Relaxed structures from a DFT study of these cases:
- bulk wurtzite AlN; stress-free
- bulk fluorite-type NiSi2; stress-free
- a shorted capacitor of wurtzite AlN (0001) between Si-ended NiSi2(001) electrodes; 8 cation planes thick, fluorite-type NiSi2 strained to fit the film, abrupt single-domain model

They can include metastable forms, forms that only their symmetry keeps from distorting, and reference structures, such as a clean host or a free molecule. Many lattices were held, and may come from another functional. Learned potentials proposed many of the starting structures, and made any amorphous part.

A periodic stack of film and electrode (72 Al, 72 N, 15 Ni and 40 Si atoms), relaxed in r2SCAN+rVV10 with its third lattice vector free:
199
Lattice="0 5.3705 0 -13.953 2.6853 0 1.43 -2.476 30.2827" pbc="T T T"
Al -1.568 2.647 0.038
Al -4.637 2.677 0.02
N -12.332 5.385 1.745
N -10.833 2.702 1.801
N -7.718 2.685 1.842
N -9.243 5.399 1.818
N -6.143 5.388 1.849
N 0.037 0.03 1.863
N -4.62 2.679 1.897
N -1.527 2.667 1.907
N -3.063 5.378 1.872
Al -12.357 3.616 2.421
Al -9.271 3.595 2.406
Al -6.173 3.59 2.447
Al 0.06 3.581 2.4
Al -10.81 6.283 2.405
Al -7.701 6.277 2.448
Al -4.608 0.898 2.489
Al -1.516 0.89 2.493
Al -3.069 3.584 2.475
N -12.36 3.603 4.314
N -9.267 3.596 4.306
N -6.168 3.594 4.338
N 0.051 3.589 4.308
N -10.813 6.282 4.304
N -7.711 6.277 4.334
N -4.612 0.902 4.366
N -1.512 0.897 4.366
N -3.064 3.592 4.358
Al 0.051 0.007 4.924
Al -10.813 2.701 4.914
Al -7.72 2.7 4.926
Al -4.617 2.698 4.945
Al -1.502 2.699 4.931
Al -12.358 5.387 4.922
Al -9.268 5.383 4.917
Al -6.167 5.38 4.945
Al -3.062 5.378 4.96
N 0.044 0.011 6.816
N -10.814 2.698 6.807
N -7.718 2.699 6.816
N -4.617 2.699 6.832
N -1.508 2.701 6.822
N -12.363 5.384 6.813
N -9.268 5.384 6.81
N -6.167 5.383 6.83
N -3.064 5.383 6.841
Al -4.617 0.908 7.429
Al -1.508 0.909 7.419
Al -12.362 3.594 7.414
Al -9.266 3.595 7.414
Al -6.168 3.593 7.426
Al -3.062 3.591 7.427
Al 0.04 3.594 7.42
Al -10.815 6.28 7.414
Al -7.719 6.279 7.418
N -7.719 0.91 9.306
N -4.617 0.909 9.316
N -1.512 0.909 9.308
N -12.365 3.594 9.304
N -9.267 3.595 9.303
N -6.167 3.594 9.313
N -3.064 3.592 9.314
N 0.036 3.594 9.308
N -10.817 6.28 9.303
Al -3.063 0.013 9.908
Al 0.037 0.014 9.905
Al -10.816 2.699 9.903
Al -7.717 2.699 9.906
Al -4.616 2.699 9.912
Al -1.514 2.698 9.909
Al -12.368 5.384 9.903
Al -9.268 5.385 9.903
Al -6.168 5.385 9.909
N -3.064 0.014 11.797
N 0.035 0.013 11.792
N -10.816 2.7 11.791
N -7.716 2.699 11.793
N -4.616 2.7 11.8
N -1.517 2.697 11.796
N -12.37 5.385 11.792
N -9.268 5.385 11.791
N -6.168 5.386 11.797
Al -7.719 0.909 12.394
Al -4.616 0.908 12.396
Al -1.514 0.907 12.397
Al -12.368 3.594 12.388
Al -9.264 3.595 12.389
Al -6.167 3.596 12.393
Al -3.065 3.595 12.396
Al 0.031 3.595 12.392
Al -10.819 6.279 12.387
N -7.723 0.908 14.284
N -4.616 0.908 14.286
N -1.511 0.906 14.288
N -12.365 3.594 14.276
N -9.257 3.596 14.278
N -6.165 3.597 14.282
N -3.066 3.596 14.285
N 0.024 3.596 14.281
N -10.825 6.279 14.275
Al -3.064 0.017 14.892
Al 0.042 0.014 14.888
Al -10.809 2.703 14.866
Al -7.708 2.697 14.882
Al -4.616 2.699 14.877
Al -1.523 2.694 14.888
Al -12.38 5.386 14.868
Al -9.277 5.385 14.881
Al -6.169 5.389 14.886
N -10.788 2.711 16.749
N -6.179 0.028 16.78
N -3.061 0.024 16.788
N 0.069 0.014 16.787
N -7.69 2.697 16.777
N -4.616 2.709 16.762
N -1.538 2.691 16.782
N -12.402 5.391 16.752
N -9.304 5.387 16.776
Al -10.865 0.933 17.359
Al -7.747 0.915 17.415
Al -1.494 0.911 17.434
Al -4.621 0.95 17.423
Al -12.327 3.624 17.375
Al -9.237 3.596 17.374
Al -6.148 3.61 17.374
Al -3.08 3.603 17.379
Al 0.007 3.591 17.385
Si -8.645 1.145 19.828
Si -0.503 1.152 19.828
Si -11.374 1.256 19.808
Si -11.552 3.752 19.823
Si -8.704 3.809 19.83
Si -0.499 3.795 19.842
Si -5.901 1.141 19.868
Si -3.264 1.178 19.866
Si -3.196 3.81 19.869
Si -5.977 3.865 19.874
Ni -10.111 5.155 21.144
Ni 0.91 -0.256 21.152
Ni -7.317 2.49 21.231
Ni -4.553 -0.235 21.272
Ni -1.856 2.471 21.26
Si -11.596 1.08 22.401
Si -11.594 3.795 22.377
Si -8.719 1.115 22.496
Si -0.465 1.08 22.5
Si -8.738 3.837 22.473
Si -0.437 3.808 22.511
Si -5.93 1.142 22.562
Si -3.199 1.115 22.612
Si -5.937 3.803 22.575
Si -3.201 3.806 22.6
Ni -10.182 2.459 23.64
Ni 0.961 2.406 23.696
Ni -7.33 -0.184 23.786
Ni -1.801 -0.216 23.843
Ni -4.577 2.446 23.891
Si -11.562 1.072 24.938
Si -11.607 3.737 24.935
Si -8.764 3.815 24.999
Si -0.41 -1.609 25.094
Si -8.786 1.178 25.099
Si -5.989 1.114 25.242
Si -0.406 1.096 25.18
Si -6.005 3.818 25.164
Si -3.164 3.791 25.199
Si -3.182 1.119 25.295
Ni -10.179 5.133 26.209
Ni 1.021 -0.386 26.35
Ni -7.51 2.574 26.446
Ni -4.571 -0.341 26.514
Ni -1.745 2.545 26.531
Si -11.065 3.413 27.218
Si -11.184 1.143 27.661
Si -5.829 3.498 27.741
Si -8.664 4.151 27.677
Si 0.046 -1.906 27.774
Si -2.841 -1.216 27.771
Si -7.522 0.889 27.932
Si -1.497 0.835 27.96
Si -5.186 1.212 27.959
Si 0.855 1.249 28.052
N -10.991 1.091 29.533
N -9.262 3.859 29.516
N -0.109 -1.593 29.627
N -6.197 3.79 29.581
N -3.139 3.822 29.605
N -7.859 1.149 29.719
N -4.714 1.106 29.743
N -1.683 1.107 29.777
N 1.382 1.106 29.813
Al -10.898 2.933 30.069
Al -9.411 0.243 30.187
Al -6.282 0.207 30.231
Al -7.778 2.937 30.209
Al -4.67 2.906 30.238
Al -12.509 0.231 30.273
Al -1.643 2.896 30.264
